Relaxed structures: P4/mmm TaRu(111) on P63mc AlN(10-10)

6 cells of TaRu(111) on 7 of AlN(10-10), with [1-21] along [2-423]; the film is strained by +4.7% and −0.3% in the plane and −2.0% along its normal. The learned potential PET-MAD placed the film on the substrate, for up to three pairs of terminations. DFT then relaxed up to 6 Å on each side of the interface, with the rest of the substrate held and the rest of the film rigid, and the same atoms of each slab alone.

The interface (98 Al, 98 N, 42 Ru and 42 Ta atoms), relaxed in r2SCAN+rVV10:
280
Lattice="-6.2031 4.9718 0 -9.3047 -9.9436 0 0 0 43.2" pbc="T T F"
N -12.408 -6.856 6.599
N -9.306 -6.856 6.599
N -12.408 -1.884 6.599
N -9.306 -1.884 6.599
N -6.205 -1.884 6.599
N -3.103 -1.884 6.599
N -6.205 3.088 6.599
Al -12.409 -5.106 6.795
Al -9.308 -5.106 6.795
Al -6.206 -5.106 6.795
Al -9.308 -0.134 6.795
Al -6.206 -0.134 6.795
Al -3.104 -0.134 6.795
Al -6.206 4.838 6.795
Al -10.856 -7.439 7.365
Al -7.755 -7.439 7.365
N -13.96 -4.367 7.428
N -10.858 -4.367 7.428
N -7.757 -4.367 7.428
N -4.655 -4.367 7.428
Al -10.856 -2.468 7.365
Al -7.755 -2.468 7.365
Al -4.653 -2.468 7.365
N -7.757 0.605 7.428
N -4.655 0.605 7.428
N -1.553 0.605 7.428
Al -7.755 2.504 7.365
Al -4.653 2.504 7.365
N -10.857 -6.879 9.238
N -7.755 -6.879 9.238
N -10.857 -1.907 9.238
N -7.755 -1.907 9.238
N -4.654 -1.907 9.238
N -7.755 3.065 9.238
N -4.654 3.065 9.238
Al -13.958 -4.994 9.274
Al -10.857 -4.994 9.274
Al -7.755 -4.994 9.274
Al -10.857 -0.023 9.274
Al -7.755 -0.023 9.274
Al -4.654 -0.023 9.274
Al -1.552 -0.023 9.274
N -9.306 -9.357 10.125
Al -12.407 -7.454 10.121
Al -9.306 -7.454 10.121
N -12.408 -4.386 10.125
N -9.306 -4.386 10.125
N -6.205 -4.386 10.125
Al -12.407 -2.482 10.121
Al -9.306 -2.482 10.121
Al -6.204 -2.482 10.121
Al -3.103 -2.482 10.121
N -9.306 0.586 10.125
N -6.205 0.586 10.125
N -3.103 0.586 10.125
Al -6.204 2.489 10.121
N -12.406 -6.878 11.919
N -9.305 -6.878 11.919
Al -12.406 -4.98 11.919
Al -9.305 -4.98 11.919
Al -6.203 -4.98 11.919
N -12.406 -1.906 11.919
N -9.305 -1.906 11.919
N -6.203 -1.906 11.919
N -3.102 -1.906 11.919
Al -9.305 -0.008 11.919
Al -6.203 -0.008 11.919
Al -3.102 -0.008 11.919
N -6.203 3.066 11.919
Al -6.203 4.963 11.919
Al -10.856 -7.466 12.814
Al -7.754 -7.466 12.814
N -13.957 -4.392 12.814
N -10.856 -4.392 12.814
N -7.754 -4.392 12.814
N -4.652 -4.392 12.814
Al -10.856 -2.494 12.814
Al -7.754 -2.494 12.814
Al -4.652 -2.494 12.814
N -7.754 0.58 12.814
N -4.652 0.58 12.814
N -1.551 0.58 12.814
Al -7.754 2.477 12.814
Al -4.652 2.477 12.814
N -10.856 -6.878 14.605
N -7.754 -6.878 14.605
Al -13.957 -4.98 14.605
Al -10.855 -4.98 14.605
Al -7.754 -4.98 14.605
N -10.856 -1.906 14.605
N -7.754 -1.906 14.605
N -4.652 -1.906 14.605
Al -10.856 -0.008 14.605
Al -7.754 -0.008 14.605
Al -4.652 -0.008 14.605
Al -1.551 -0.008 14.605
N -7.754 3.066 14.605
N -4.652 3.066 14.605
N -9.305 -9.364 15.5
Al -9.305 -7.466 15.5
N -12.406 -4.392 15.5
N -9.305 -4.392 15.5
N -6.203 -4.392 15.5
Al -12.406 -2.494 15.5
Al -9.305 -2.494 15.5
Al -6.203 -2.494 15.5
Al -3.102 -2.494 15.5
N -9.305 0.58 15.5
N -6.203 0.58 15.5
N -3.102 0.58 15.5
Al -6.203 2.477 15.5
Al -3.102 2.477 15.5
N -12.406 -6.878 17.291
N -9.305 -6.878 17.291
Al -12.406 -4.98 17.291
Al -9.305 -4.98 17.291
Al -6.203 -4.98 17.291
N -12.406 -1.906 17.291
N -9.305 -1.906 17.291
N -6.203 -1.906 17.291
N -3.102 -1.906 17.291
Al -9.305 -0.008 17.291
Al -6.203 -0.008 17.291
Al -3.102 -0.008 17.291
N -6.203 3.066 17.291
Al -6.203 4.963 17.291
Al -10.856 -7.466 18.186
Al -7.754 -7.466 18.186
N -13.957 -4.392 18.186
N -10.856 -4.392 18.186
N -7.754 -4.392 18.186
N -4.652 -4.392 18.186
Al -10.856 -2.494 18.186
Al -7.754 -2.494 18.186
Al -4.652 -2.494 18.186
N -7.754 0.58 18.186
N -4.652 0.58 18.186
N -1.551 0.58 18.186
Al -7.754 2.477 18.186
Al -4.652 2.477 18.186
Al -1.544 -0.015 19.944
N -10.849 -6.861 19.979
N -7.74 -6.872 19.989
Al -13.955 -4.98 19.986
Al -10.866 -4.971 19.955
Al -7.722 -4.97 19.97
N -10.862 -1.907 20.002
N -7.734 -1.913 20.015
N -4.69 -1.923 19.983
Al -10.865 -0.011 20.009
Al -7.739 -0.019 19.996
Al -4.684 -0.019 19.954
N -7.75 3.056 19.962
N -4.662 3.072 19.98
N -3.113 0.624 20.724
N -9.316 -9.344 20.841
N -9.298 -4.366 20.777
Al -3.11 -2.535 20.802
Al -9.301 -7.473 20.858
Al -12.408 -7.438 20.879
N -12.397 -4.402 20.89
Al -12.409 -2.506 20.92
Al -9.299 -2.47 20.908
N -9.294 0.552 20.889
N -6.197 0.557 20.93
Al -6.207 2.473 20.89
N -6.205 -4.399 20.954
Al -6.207 -2.496 20.987
Al -3.175 0.011 22.425
Al -9.29 -5.03 22.47
N -3.17 -1.85 22.493
Al -9.351 -9.877 22.636
N -6.211 3.175 22.627
N -12.394 -6.884 22.701
N -9.294 -6.925 22.681
Al -12.328 -5.021 22.689
N -12.409 -1.963 22.744
N -9.283 -1.899 22.741
Al -9.23 0.012 22.712
Al -6.243 -5.025 22.771
Al -6.169 0.029 22.79
N -6.21 -1.912 22.905
N -10.72 -4.499 23.511
N -13.944 -4.405 23.489
N -1.711 0.516 23.452
N -4.545 0.647 23.482
N -7.709 0.863 23.548
Al -7.846 2.951 23.517
Al -10.84 -7.513 23.647
N -7.892 -4.498 23.554
N -4.616 -4.436 23.593
Al -10.85 -2.637 23.644
Al -4.719 2.558 23.635
Al -7.759 -7.452 23.715
Al -4.469 -2.507 23.652
Al -7.851 -2.602 23.772
Ta -3.224 0.626 25.135
Ta -9.342 -5.263 25.172
Ta -13.982 -4.827 25.428
Ta -10.74 -0.494 25.386
Ta -7.553 1.285 25.494
Ta -5.947 -2.114 25.938
Ru -3.189 -1.669 26.031
Ru -9.699 -8.09 26.206
Ru -11.524 -4.02 26.344
Ru -5.019 2.587 26.261
Ru -6.851 -4.699 26.428
Ru -8.284 -0.795 26.473
Ta -11.865 -6.575 26.843
Ta -7.276 -7.204 26.858
Ta -9.029 -3.111 26.991
Ta -0.907 -0.792 26.966
Ta -4.107 -3.812 27.367
Ta -5.407 0.112 27.388
Ru -2.863 0.925 27.838
Ru -9.411 -5.616 27.938
Ru -14.012 -4.845 28.023
Ru -11.042 -1.476 28.049
Ru -7.578 1.787 28.042
Ru -6.6 -2.358 28.244
Ta -9.87 -8.169 28.849
Ta -11.581 -4.039 28.83
Ta -7.007 -4.864 28.888
Ta -3.633 -1.52 28.936
Ta -8.594 -0.583 28.982
Ta -5.089 2.508 28.991
Ru -11.887 -6.527 29.559
Ru -1.03 -0.708 29.625
Ru -7.403 -7.344 29.673
Ru -9.108 -3.218 29.79
Ru -4.635 -4.077 29.939
Ru -6.083 0.039 29.925
Ta -9.67 -5.723 30.693
Ta -14.322 -4.895 30.693
Ta -6.568 -2.409 30.693
Ta -11.221 -1.58 30.693
Ta -3.467 0.906 30.693
Ta -8.119 1.734 30.693
Ru -10.274 -8.237 31.581
Ru -7.172 -4.923 31.581
Ru -11.825 -4.094 31.581
Ru -4.071 -1.608 31.581
Ru -8.723 -0.779 31.581
Ru -5.622 2.535 31.581
Ta -7.771 -7.432 32.443
Ta -12.423 -6.603 32.443
Ta -4.669 -4.118 32.443
Ta -9.322 -3.289 32.443
Ta -1.568 -0.803 32.443
Ta -6.22 0.026 32.443
Ru -9.924 -5.782 33.402
Ru -14.576 -4.953 33.402
Ru -6.822 -2.467 33.402
Ru -11.475 -1.639 33.402
Ru -3.721 0.847 33.402
Ru -8.373 1.676 33.402
Ta -10.439 -8.272 34.273
Ta -7.338 -4.958 34.273
Ta -11.99 -4.129 34.273
Ta -4.236 -1.643 34.273
Ta -8.888 -0.815 34.273
Ta -5.787 2.5 34.273
Ru -7.912 -7.463 35.066
Ru -12.564 -6.634 35.066
Ru -4.81 -4.148 35.066
Ru -9.463 -3.32 35.066
Ru -1.709 -0.834 35.066
Ru -6.361 -0.005 35.066
Ta -9.942 -5.783 36.047
Ta -14.594 -4.955 36.047
Ta -6.84 -2.469 36.047
Ta -11.492 -1.64 36.047
Ta -3.738 0.846 36.047
Ta -8.391 1.674 36.047
Ru -10.532 -8.289 36.642
Ru -7.43 -4.974 36.642
Ru -12.083 -4.146 36.642
Ru -4.329 -1.66 36.642
Ru -8.981 -0.831 36.642
Ru -5.88 2.483 36.642

The strained slab of P4/mmm TaRu(111) alone (42 Ru and 42 Ta atoms), relaxed in r2SCAN+rVV10:
84
Lattice="-6.2031 4.9718 0 -9.3047 -9.9436 0 0 0 25.6" pbc="T T F"
Ta -9.516 -5.734 7.254
Ta -14.168 -4.905 7.254
Ta -6.414 -2.419 7.254
Ta -11.066 -1.591 7.254
Ta -3.313 0.895 7.254
Ta -7.965 1.724 7.254
Ru -10.003 -8.191 8.032
Ru -6.902 -4.877 8.032
Ru -11.554 -4.048 8.032
Ru -3.8 -1.562 8.032
Ru -8.453 -0.734 8.032
Ru -5.351 2.581 8.032
Ta -7.415 -7.375 8.594
Ta -12.068 -6.546 8.594
Ta -4.314 -4.06 8.594
Ta -8.966 -3.231 8.594
Ta -1.212 -0.746 8.594
Ta -5.864 0.083 8.594
Ru -9.439 -5.712 9.707
Ru -14.091 -4.884 9.707
Ru -6.337 -2.398 9.707
Ru -10.99 -1.569 9.707
Ru -3.236 0.917 9.707
Ru -7.888 1.745 9.707
Ta -10.023 -8.213 10.596
Ta -6.922 -4.899 10.596
Ta -11.574 -4.07 10.596
Ta -3.82 -1.584 10.596
Ta -8.472 -0.756 10.596
Ta -5.371 2.559 10.596
Ru -7.443 -7.4 11.393
Ru -12.095 -6.572 11.393
Ru -4.341 -4.086 11.393
Ru -8.993 -3.257 11.393
Ru -1.24 -0.771 11.393
Ru -5.892 0.057 11.393
Ta -9.693 -5.752 12.377
Ta -14.345 -4.923 12.377
Ta -6.591 -2.438 12.377
Ta -11.244 -1.609 12.377
Ta -3.49 0.877 12.377
Ta -8.142 1.706 12.377
Ru -10.297 -8.266 13.266
Ru -7.195 -4.951 13.266
Ru -11.848 -4.123 13.266
Ru -4.094 -1.637 13.266
Ru -8.746 -0.808 13.266
Ru -5.644 2.506 13.266
Ta -7.794 -7.461 14.127
Ta -12.446 -6.632 14.127
Ta -4.692 -4.146 14.127
Ta -9.344 -3.318 14.127
Ta -1.591 -0.832 14.127
Ta -6.243 -0.003 14.127
Ru -9.947 -5.811 15.087
Ru -14.599 -4.982 15.087
Ru -6.845 -2.496 15.087
Ru -11.498 -1.668 15.087
Ru -3.744 0.818 15.087
Ru -8.396 1.647 15.087
Ta -10.462 -8.301 15.957
Ta -7.361 -4.987 15.957
Ta -12.013 -4.158 15.957
Ta -4.259 -1.672 15.957
Ta -8.911 -0.843 15.957
Ta -5.81 2.471 15.957
Ru -7.935 -7.492 16.75
Ru -12.587 -6.663 16.75
Ru -4.833 -4.177 16.75
Ru -9.486 -3.348 16.75
Ru -1.732 -0.863 16.75
Ru -6.384 -0.034 16.75
Ta -9.964 -5.812 17.731
Ta -14.617 -4.983 17.731
Ta -6.863 -2.497 17.731
Ta -11.515 -1.669 17.731
Ta -3.761 0.817 17.731
Ta -8.414 1.646 17.731
Ru -10.555 -8.318 18.326
Ru -7.453 -5.003 18.326
Ru -12.106 -4.174 18.326
Ru -4.352 -1.688 18.326
Ru -9.004 -0.86 18.326
Ru -5.902 2.455 18.326

The interface (98 Al, 98 N, 42 Ru and 42 Ta atoms), relaxed in r2SCAN+rVV10:
280
Lattice="-6.2031 4.9718 0 -9.3047 -9.9436 0 0 0 43.2" pbc="T T F"
N -12.408 -6.856 6.651
N -9.306 -6.856 6.651
N -12.408 -1.884 6.651
N -9.306 -1.884 6.651
N -6.205 -1.884 6.651
N -3.103 -1.884 6.651
N -6.205 3.088 6.651
Al -12.409 -5.106 6.847
Al -9.308 -5.106 6.847
Al -6.206 -5.106 6.847
Al -9.308 -0.134 6.847
Al -6.206 -0.134 6.847
Al -3.104 -0.134 6.847
Al -6.206 4.838 6.847
Al -10.856 -7.439 7.417
Al -7.755 -7.439 7.417
Al -10.856 -2.468 7.417
Al -7.755 -2.468 7.417
Al -4.653 -2.468 7.417
Al -7.755 2.504 7.417
Al -4.653 2.504 7.417
N -13.96 -4.367 7.481
N -10.858 -4.367 7.481
N -7.757 -4.367 7.481
N -4.655 -4.367 7.481
N -7.757 0.605 7.481
N -4.655 0.605 7.481
N -1.553 0.605 7.481
N -10.857 -6.879 9.291
N -7.755 -6.879 9.291
Al -13.958 -4.994 9.327
Al -10.857 -4.994 9.327
Al -7.755 -4.994 9.327
N -10.857 -1.907 9.291
N -7.755 -1.907 9.291
N -4.654 -1.907 9.291
Al -10.857 -0.023 9.327
Al -7.755 -0.023 9.327
Al -4.654 -0.023 9.327
Al -1.552 -0.023 9.327
N -7.755 3.065 9.291
N -4.654 3.065 9.291
N -9.306 -9.357 10.177
Al -12.407 -7.454 10.173
Al -9.306 -7.454 10.173
N -12.408 -4.386 10.177
N -9.306 -4.386 10.177
N -6.205 -4.386 10.177
Al -12.407 -2.482 10.173
Al -9.306 -2.482 10.173
Al -6.204 -2.482 10.173
Al -3.103 -2.482 10.173
N -9.306 0.586 10.177
N -6.205 0.586 10.177
N -3.103 0.586 10.177
Al -6.204 2.489 10.173
N -12.406 -6.878 11.971
N -9.305 -6.878 11.971
Al -12.406 -4.98 11.971
Al -9.305 -4.98 11.971
Al -6.203 -4.98 11.971
N -12.406 -1.906 11.971
N -9.305 -1.906 11.971
N -6.203 -1.906 11.971
N -3.102 -1.906 11.971
Al -9.305 -0.008 11.971
Al -6.203 -0.008 11.971
Al -3.102 -0.008 11.971
N -6.203 3.066 11.971
Al -6.203 4.963 11.971
Al -10.856 -7.466 12.867
Al -7.754 -7.466 12.867
N -13.957 -4.392 12.867
N -10.856 -4.392 12.867
N -7.754 -4.392 12.867
N -4.652 -4.392 12.867
Al -10.856 -2.494 12.867
Al -7.754 -2.494 12.867
Al -4.652 -2.494 12.867
N -7.754 0.58 12.867
N -4.652 0.58 12.867
N -1.551 0.58 12.867
Al -7.754 2.477 12.867
Al -4.652 2.477 12.867
N -10.856 -6.878 14.658
N -7.754 -6.878 14.658
Al -13.957 -4.98 14.658
Al -10.855 -4.98 14.658
Al -7.754 -4.98 14.658
N -10.856 -1.906 14.658
N -7.754 -1.906 14.658
N -4.652 -1.906 14.658
Al -10.856 -0.008 14.658
Al -7.754 -0.008 14.658
Al -4.652 -0.008 14.658
Al -1.551 -0.008 14.658
N -7.754 3.066 14.658
N -4.652 3.066 14.658
N -9.305 -9.364 15.553
Al -9.305 -7.466 15.553
N -12.406 -4.392 15.553
N -9.305 -4.392 15.553
N -6.203 -4.392 15.553
Al -12.406 -2.494 15.553
Al -9.305 -2.494 15.553
Al -6.203 -2.494 15.553
Al -3.102 -2.494 15.553
N -9.305 0.58 15.553
N -6.203 0.58 15.553
N -3.102 0.58 15.553
Al -6.203 2.477 15.553
Al -3.102 2.477 15.553
N -12.406 -6.878 17.343
N -9.305 -6.878 17.343
Al -12.406 -4.98 17.343
Al -9.305 -4.98 17.343
Al -6.203 -4.98 17.343
N -12.406 -1.906 17.343
N -9.305 -1.906 17.343
N -6.203 -1.906 17.343
N -3.102 -1.906 17.343
Al -9.305 -0.008 17.343
Al -6.203 -0.008 17.343
Al -3.102 -0.008 17.343
N -6.203 3.066 17.343
Al -6.203 4.963 17.343
Al -10.856 -7.466 18.239
Al -7.754 -7.466 18.239
N -13.957 -4.392 18.239
N -10.856 -4.392 18.239
N -7.754 -4.392 18.239
N -4.652 -4.392 18.239
Al -10.856 -2.494 18.239
Al -7.754 -2.494 18.239
Al -4.652 -2.494 18.239
N -7.754 0.58 18.239
N -4.652 0.58 18.239
N -1.551 0.58 18.239
Al -7.754 2.477 18.239
Al -4.652 2.477 18.239
N -10.856 -6.881 20.044
N -7.75 -6.881 20.032
Al -13.971 -4.97 20.036
Al -10.844 -4.983 20.044
N -10.845 -1.904 20.016
N -7.752 -1.906 20.017
N -4.648 -1.9 20.026
Al -7.758 -0.007 20.018
Al -4.657 -0.003 20.033
Al -1.562 0.01 20.045
N -7.764 3.089 20.009
N -4.663 3.077 20.012
Al -7.733 -4.986 20.057
Al -10.849 -0.004 20.05
Al -9.296 -7.46 20.947
N -12.411 -4.394 20.913
Al -12.394 -2.494 20.911
Al -9.302 -2.518 20.89
Al -6.198 -2.516 20.891
Al -3.088 -2.461 20.926
N -9.28 0.605 20.938
N -6.218 0.609 20.911
Al -6.218 2.508 20.896
Al -3.125 2.483 20.913
N -9.321 -9.349 20.952
N -9.284 -4.41 20.96
N -6.184 -4.403 20.985
N -3.124 0.594 20.957
N -6.222 -1.859 22.637
N -6.247 3.121 22.646
N -12.48 -6.911 22.7
Al -12.396 -5.015 22.696
N -12.344 -1.904 22.686
N -9.306 -1.884 22.657
N -3.083 -1.799 22.702
Al -9.298 0.01 22.723
Al -6.252 0 22.665
N -9.257 -6.904 22.759
Al -9.258 -5.012 22.806
Al -0.035 0.027 22.765
Al -3.157 0.094 22.787
Al -6.126 -4.983 22.866
Al -7.763 -2.483 23.494
Al -7.664 -7.462 23.643
Al -10.883 -7.33 23.645
N -10.856 -4.488 23.572
N -13.948 -4.401 23.594
N -4.549 -4.267 23.629
Al -10.817 -2.6 23.561
Al -4.652 -2.405 23.554
N -7.715 -4.418 23.711
N -7.739 0.645 23.737
N -4.818 0.624 23.7
N -1.579 0.702 23.703
Al -7.762 2.637 23.673
Al -4.742 2.561 23.694
Ru -4.071 -0.474 25.445
Ru -9.31 0.397 25.414
Ru -11.405 -5.774 25.542
Ta -13.692 -4.974 25.541
Ta -6.434 0.809 25.457
Ru -7.431 -3.36 25.656
Ru -12.142 -2.745 25.708
Ta -1.689 0.435 25.74
Ru -6.286 3.237 25.733
Ta -7.889 -5.973 26.171
Ta -9.578 -1.89 26.169
Ta -5.049 -2.708 26.266
Ru -5.485 -5.178 27.211
Ru -7.084 -0.937 27.23
Ru -3.868 2.382 27.161
Ru -8.617 -8.384 27.28
Ru -9.947 -4.273 27.273
Ru -2.444 -1.818 27.256
Ta -10.67 -6.764 27.73
Ta -4.48 -0.099 27.837
Ta -9.065 0.688 27.919
Ta -12.158 -2.738 28.038
Ta -6.025 3.989 28.029
Ta -7.531 -3.492 28.072
Ru -7.918 -5.967 28.891
Ru -4.922 -2.653 28.902
Ru -9.577 -1.806 28.917
Ru -1.841 0.717 28.86
Ru -6.566 1.507 28.913
Ru -12.761 -5.131 28.953
Ta -3.972 2.316 29.676
Ta -8.646 -8.4 29.803
Ta -5.468 -5.144 29.803
Ta -10.164 -4.371 29.781
Ta -2.433 -1.772 29.758
Ta -7.059 -0.962 29.805
Ru -10.716 -6.782 30.645
Ru -7.615 -3.467 30.645
Ru -12.267 -2.639 30.645
Ru -4.513 -0.153 30.645
Ru -9.166 0.676 30.645
Ru -6.064 3.99 30.645
Ta -8.219 -5.981 31.533
Ta -12.871 -5.153 31.533
Ta -5.117 -2.667 31.533
Ta -9.77 -1.838 31.533
Ta -2.016 0.648 31.533
Ta -6.668 1.476 31.533
Ru -8.871 -8.488 32.507
Ru -5.77 -5.173 32.507
Ru -10.422 -4.345 32.507
Ru -2.668 -1.859 32.507
Ru -7.32 -1.03 32.507
Ru -4.219 2.285 32.507
Ta -10.93 -6.83 33.33
Ta -7.828 -3.516 33.33
Ta -12.481 -2.687 33.33
Ta -4.727 -0.201 33.33
Ta -9.379 0.628 33.33
Ta -6.278 3.942 33.33
Ru -8.399 -6.021 34.168
Ru -13.051 -5.192 34.168
Ru -5.297 -2.707 34.168
Ru -9.95 -1.878 34.168
Ru -2.196 0.608 34.168
Ru -6.848 1.437 34.168
Ta -8.913 -8.509 35.279
Ta -5.811 -5.194 35.279
Ta -10.463 -4.366 35.279
Ta -2.71 -1.88 35.279
Ta -7.362 -1.051 35.279
Ta -4.26 2.263 35.279
Ru -10.991 -6.854 35.875
Ru -7.89 -3.539 35.875
Ru -12.542 -2.71 35.875
Ru -4.788 -0.225 35.875
Ru -9.44 0.604 35.875
Ru -6.339 3.919 35.875
Ta -8.382 -6.019 36.637
Ta -13.034 -5.191 36.637
Ta -5.28 -2.705 36.637
Ta -9.932 -1.876 36.637
Ta -2.179 0.61 36.637
Ta -6.831 1.438 36.637

The strained slab of P4/mmm TaRu(111) alone (42 Ru and 42 Ta atoms), relaxed in r2SCAN+rVV10:
84
Lattice="-6.2031 4.9718 0 -9.3047 -9.9436 0 0 0 25.6" pbc="T T F"
Ru -10.802 -6.497 7.283
Ru -7.701 -3.182 7.283
Ru -12.353 -2.354 7.283
Ru -4.599 0.132 7.283
Ru -9.251 0.961 7.283
Ru -6.15 4.276 7.283
Ta -8.332 -5.691 7.882
Ta -12.984 -4.862 7.882
Ta -5.23 -2.376 7.882
Ta -9.882 -1.547 7.882
Ta -2.129 0.939 7.882
Ta -6.781 1.767 7.882
Ru -8.785 -8.15 8.832
Ru -5.683 -4.835 8.832
Ru -10.335 -4.007 8.832
Ru -2.582 -1.521 8.832
Ru -7.234 -0.692 8.832
Ru -4.132 2.622 8.832
Ta -10.907 -6.517 9.644
Ta -7.806 -3.202 9.644
Ta -12.458 -2.374 9.644
Ta -4.704 0.112 9.644
Ta -9.356 0.941 9.644
Ta -6.255 4.256 9.644
Ru -8.282 -5.684 10.508
Ru -12.935 -4.855 10.508
Ru -5.181 -2.369 10.508
Ru -9.833 -1.541 10.508
Ru -2.079 0.945 10.508
Ru -6.731 1.774 10.508
Ta -8.953 -8.186 11.472
Ta -5.852 -4.871 11.472
Ta -10.504 -4.043 11.472
Ta -2.75 -1.557 11.472
Ta -7.403 -0.728 11.472
Ta -4.301 2.587 11.472
Ru -11.166 -6.555 12.327
Ru -8.065 -3.241 12.327
Ru -12.717 -2.412 12.327
Ru -4.963 0.074 12.327
Ru -9.616 0.902 12.327
Ru -6.514 4.217 12.327
Ta -8.669 -5.754 13.216
Ta -13.321 -4.926 13.216
Ta -5.567 -2.44 13.216
Ta -10.22 -1.611 13.216
Ta -2.466 0.875 13.216
Ta -7.118 1.703 13.216
Ru -9.321 -8.261 14.189
Ru -6.22 -4.946 14.189
Ru -10.872 -4.118 14.189
Ru -3.118 -1.632 14.189
Ru -7.77 -0.803 14.189
Ru -4.669 2.511 14.189
Ta -11.38 -6.603 15.013
Ta -8.278 -3.289 15.013
Ta -12.931 -2.46 15.013
Ta -5.177 0.026 15.013
Ta -9.829 0.854 15.013
Ta -6.728 4.169 15.013
Ru -8.849 -5.794 15.851
Ru -13.501 -4.966 15.851
Ru -5.747 -2.48 15.851
Ru -10.4 -1.651 15.851
Ru -2.646 0.835 15.851
Ru -7.298 1.663 15.851
Ta -9.363 -8.282 16.962
Ta -6.261 -4.968 16.962
Ta -10.913 -4.139 16.962
Ta -3.16 -1.653 16.962
Ta -7.812 -0.824 16.962
Ta -4.71 2.49 16.962
Ru -11.441 -6.627 17.557
Ru -8.339 -3.312 17.557
Ru -12.992 -2.484 17.557
Ru -5.238 0.002 17.557
Ru -9.89 0.831 17.557
Ru -6.789 4.145 17.557
Ta -8.832 -5.793 18.32
Ta -13.484 -4.964 18.32
Ta -5.73 -2.478 18.32
Ta -10.382 -1.65 18.32
Ta -2.629 0.836 18.32
Ta -7.281 1.665 18.32
